Relaxed point defects in Al2SiOs2 (I4mm)

Each is one defect in a periodic cell, named by the atoms that it adds and removes. Nearby atoms may have rearranged, and its site needn't be the most stable one. Unless it was free, the lattice is the bulk crystal's, which may come from another functional.

One interstitial H atom (Al18HOs18Si9), relaxed in r2SCAN with the lattice free:
46
Lattice="-9.3025 0 0 4.6512 4.6481 6.9712 0 18.6016 13.9363" pbc="T T T"
Os -7.76 1.541 1.553
Os -1.534 1.541 1.553
Os -4.647 1.552 1.55
Si -6.208 3.084 2.729
Si -3.087 3.084 2.729
Si 0.004 3.098 2.719
Al -7.753 4.65 4.171
Al -4.647 4.653 4.174
Al -1.542 4.65 4.171
Os -6.195 6.198 5.394
Os -3.1 6.198 5.394
Os 0.004 6.203 5.404
Al -4.647 4.655 6.875
Al -1.545 4.651 6.878
Al 1.553 4.651 6.878
Al -7.708 7.702 6.876
Al -4.647 7.747 6.875
Al -1.587 7.702 6.876
Os -6.205 9.286 8.517
Os -3.09 9.286 8.517
Os 0.004 9.264 8.584
Si -4.647 10.844 9.675
Si -1.56 10.856 9.682
Si 1.567 10.856 9.682
Al -6.205 12.388 11.134
Al -3.09 12.388 11.134
Al 0.004 12.4 11.138
Os -4.647 13.955 12.31
Os -1.553 13.947 12.373
Os 1.561 13.947 12.373
Al 0.004 15.497 13.845
Al -6.297 15.577 13.843
Al -2.998 15.577 13.843
H -4.647 14.464 13.91
Os -4.647 17.042 15.489
Os -1.532 17.066 15.488
Os 1.54 17.066 15.488
Si -3.099 18.598 16.651
Si 0.004 18.602 16.663
Si 3.107 18.598 16.651
Al -4.647 20.141 18.112
Al -1.559 20.157 18.106
Al 1.567 20.157 18.106
Os -3.105 21.708 19.33
Os 0.004 21.69 19.339
Os 3.112 21.708 19.33
